Relaxed structures: I41/amd Sn(110) on C2/m CuAl(11-2)

4 cells of Sn(110) on 1 of CuAl(11-2), with [001] along [1-10]; the film is strained by +3.4% and −1.1% in the plane and −0.8% along its normal. The learned potential PET-MAD placed the film on the substrate, for up to three pairs of terminations. DFT then relaxed up to 6 Å on each side of the interface, with the rest of the substrate held and the rest of the film rigid, and the same atoms of each slab alone.

The interface (Al25Cu25Sn24), relaxed in r2SCAN+rVV10:
74
Lattice="6.3022 0 0 0.0101 8.5358 0 0 0 38.4" pbc="T T F"
Al 3.729 8.333 7.685
Cu 3.199 5.82 7.799
Al 1.278 7.46 7.885
Al 1.531 3.224 8.093
Cu 3.858 2.219 8.192
Al 5.266 4.297 8.183
Al 6.042 1.057 8.493
Cu 5.325 6.798 8.658
Cu 1.033 5.372 9.149
Al 2.221 1.096 9.624
Cu 3.146 4.152 9.733
Al 3.09 6.616 10.124
Cu 4.483 0.145 10.267
Al 4.819 2.637 10.47
Cu 5.314 5.143 10.655
Al 0.372 7.294 10.691
Al 1.15 3.696 11.078
Cu 0.32 1.233 11.176
Cu 2.389 8.354 11.757
Cu 4.427 6.976 12.245
Al 3.626 4.461 12.288
Al 4.406 0.922 12.662
Cu 5.765 3.048 12.786
Al 6.196 5.558 12.949
Cu 0.324 8.068 13.111
Al 1.673 1.658 13.235
Al 2.45 6.661 13.624
Cu 1.668 4.144 13.652
Cu 3.693 2.737 14.225
Cu 5.732 1.332 14.764
Al 4.945 7.364 14.803
Al 5.708 3.809 15.19
Cu 0.774 5.954 15.304
Al 1.223 8.45 15.489
Cu 1.643 2.432 15.641
Al 2.978 4.553 15.782
Al 3.749 1.014 16.144
Cu 2.981 7.013 16.202
Cu 5.008 5.649 16.704
Al 6.271 1.672 17.272
Cu 0.718 4.225 17.26
Al 0.723 6.712 17.724
Cu 2.118 0.284 17.875
Al 2.436 2.815 18.14
Cu 2.922 5.3 18.198
Al 4.284 7.443 18.361
Al 4.943 3.817 18.546
Cu 4.308 1.381 18.615
Cu 0.038 8.516 19.188
Cu 2.062 7.094 19.842
Sn 0.952 4.676 20.095
Sn 2.15 1.219 20.493
Sn 4.21 5.657 20.69
Sn 5.308 1.589 21.004
Sn 1.969 7.456 22.582
Sn 5.222 7.675 22.729
Sn 3.626 3.51 22.793
Sn 0.6 3.369 22.855
Sn 1.176 1.077 24.742
Sn 4.256 1.198 24.801
Sn 5.714 5.432 24.77
Sn 2.568 5.51 24.803
Sn 1.862 3.309 26.831
Sn 5.013 3.309 26.831
Sn 0.291 7.577 26.831
Sn 3.442 7.577 26.831
Sn 2.65 1.175 28.943
Sn 5.801 1.175 28.943
Sn 1.079 5.443 28.943
Sn 4.23 5.443 28.943
Sn 0.293 3.305 30.876
Sn 3.444 3.305 30.876
Sn 1.873 7.573 30.876
Sn 5.024 7.573 30.876

The strained slab of I41/amd Sn(110) alone (Sn24), relaxed in r2SCAN+rVV10:
24
Lattice="6.3022 0 0 0.0101 8.5358 0 0 0 24" pbc="T T F"
Sn 2.216 1.28 6.841
Sn 5.367 1.278 6.843
Sn 3.796 5.547 6.849
Sn 0.644 5.545 6.854
Sn 0.535 3.203 8.719
Sn 3.686 3.207 8.717
Sn 2.103 7.482 8.72
Sn 5.253 7.481 8.721
Sn 0.886 1.142 11.012
Sn 4.036 1.143 11.012
Sn 2.449 5.416 11.014
Sn 5.6 5.416 11.015
Sn 2.074 3.136 13.01
Sn 5.225 3.136 13.01
Sn 0.504 7.404 13.01
Sn 3.655 7.404 13.01
Sn 2.862 1.002 15.122
Sn 6.013 1.002 15.122
Sn 1.292 5.27 15.122
Sn 4.443 5.27 15.122
Sn 0.505 3.133 17.055
Sn 3.656 3.133 17.055
Sn 2.086 7.401 17.055
Sn 5.237 7.401 17.055

The interface (Al25Cu25Sn24), relaxed in r2SCAN+rVV10:
74
Lattice="6.3022 0 0 0.0101 8.5358 0 0 0 38.4" pbc="T T F"
Cu 1.863 1.138 7.612
Al 1.257 7.365 7.947
Al 3.765 8.29 7.944
Al 1.709 3.488 7.991
Cu 3.208 5.741 8.049
Cu 3.946 2.247 8.323
Al 5.293 4.324 8.399
Al 6.083 1.038 8.744
Cu 5.335 6.806 8.887
Cu 1.04 5.389 9.359
Cu 3.118 4.082 9.994
Al 2.361 1.5 10.083
Al 3.103 6.582 10.352
Cu 4.489 0.141 10.489
Al 4.886 2.647 10.652
Cu 5.31 5.143 10.861
Al 0.384 7.286 10.911
Al 1.127 3.74 11.314
Cu 0.33 1.224 11.398
Cu 2.393 8.35 11.944
Al 3.638 4.455 12.495
Cu 4.432 6.975 12.466
Al 4.406 0.922 12.884
Cu 5.765 3.048 13.007
Al 6.196 5.558 13.17
Cu 0.324 8.068 13.333
Al 1.673 1.658 13.457
Al 2.45 6.661 13.846
Cu 1.668 4.144 13.873
Cu 3.698 2.743 14.433
Cu 5.734 1.338 15.005
Al 4.955 7.367 15.037
Al 5.716 3.815 15.418
Cu 0.778 5.954 15.516
Al 1.241 8.464 15.679
Cu 1.646 2.427 15.877
Al 2.988 4.554 15.998
Al 3.761 1.044 16.378
Cu 2.98 7.021 16.43
Cu 5.017 5.65 16.919
Al 6.282 1.68 17.54
Cu 0.722 4.25 17.516
Al 0.748 6.762 17.91
Cu 2.114 0.297 18.066
Al 2.456 2.831 18.342
Cu 2.915 5.325 18.404
Al 4.305 7.447 18.563
Al 4.944 3.833 18.797
Cu 4.305 1.386 18.872
Cu 0.047 8.489 19.449
Sn 0.859 4.98 20.27
Sn 2.145 1.106 20.628
Sn 3.895 5.657 20.874
Sn 5.224 1.456 21.32
Sn 6.143 7.233 22.149
Sn 0.97 3.177 22.667
Sn 2.81 7.808 22.977
Sn 3.91 3.638 23.078
Sn 5.976 5.431 24.769
Sn 1.125 1.163 24.916
Sn 4.344 1.203 24.919
Sn 2.699 5.553 24.984
Sn 2.002 3.322 26.94
Sn 5.153 3.322 26.94
Sn 0.432 7.59 26.94
Sn 3.583 7.59 26.94
Sn 2.79 1.188 29.052
Sn 5.941 1.188 29.052
Sn 1.22 5.456 29.052
Sn 4.371 5.456 29.052
Sn 0.433 3.318 30.985
Sn 3.585 3.318 30.985
Sn 2.014 7.586 30.985
Sn 5.165 7.586 30.985

The interface (Al25Cu25Sn24), relaxed in r2SCAN+rVV10:
74
Lattice="6.3022 0 0 0.0101 8.5358 0 0 0 38.4" pbc="T T F"
Cu 6.159 2.553 7.474
Cu 1.83 1.187 7.859
Al 1.92 3.657 8.014
Al 1.249 7.318 8.161
Al 3.72 8.312 8.219
Cu 3.179 5.827 8.303
Cu 3.994 2.217 8.569
Al 5.208 4.437 8.577
Al 6.101 0.803 9.126
Cu 5.325 6.84 9.154
Cu 1.034 5.375 9.639
Cu 3.105 4.062 10.22
Al 2.356 1.536 10.309
Al 3.083 6.561 10.636
Cu 4.448 0.136 10.784
Al 4.907 2.659 10.879
Cu 5.301 5.136 11.097
Al 0.378 7.273 11.187
Al 1.137 3.747 11.588
Cu 0.333 1.229 11.66
Cu 2.388 8.36 12.202
Cu 4.421 6.973 12.726
Al 3.638 4.455 12.754
Al 4.406 0.922 13.143
Cu 5.765 3.048 13.267
Al 6.196 5.558 13.429
Cu 0.324 8.068 13.592
Al 1.673 1.658 13.716
Al 2.451 6.646 14.131
Cu 1.669 4.136 14.152
Cu 3.697 2.735 14.705
Cu 5.721 1.329 15.253
Al 4.935 7.35 15.296
Al 5.705 3.819 15.69
Cu 0.774 5.943 15.804
Al 1.194 8.445 15.996
Cu 1.644 2.42 16.141
Al 2.996 4.526 16.292
Al 3.736 0.998 16.647
Cu 2.945 7.002 16.709
Cu 5.018 5.676 17.21
Al 6.242 1.679 17.763
Cu 0.729 4.237 17.771
Al 0.722 6.735 18.305
Cu 2.038 0.313 18.386
Al 2.408 2.797 18.695
Cu 2.911 5.297 18.676
Al 4.23 7.424 18.831
Al 4.938 3.788 18.999
Cu 4.288 1.348 19.121
Sn 6.29 0.142 20.348
Sn 1.004 4.657 20.559
Sn 4.087 5.557 21.118
Sn 2.662 1.29 21.192
Sn 3.96 3.272 23.11
Sn 2.398 7.405 23.078
Sn 5.638 7.408 23.115
Sn 0.732 3.072 23.159
Sn 4.489 0.932 25.073
Sn 2.904 5.212 25.126
Sn 6.122 5.224 25.131
Sn 1.341 0.904 25.16
Sn 2.094 3.087 27.19
Sn 5.245 3.087 27.19
Sn 0.524 7.355 27.19
Sn 3.675 7.355 27.19
Sn 2.882 0.954 29.302
Sn 6.034 0.954 29.302
Sn 1.312 5.221 29.302
Sn 4.463 5.221 29.302
Sn 0.525 3.084 31.235
Sn 3.677 3.084 31.235
Sn 2.106 7.352 31.235
Sn 5.257 7.352 31.235
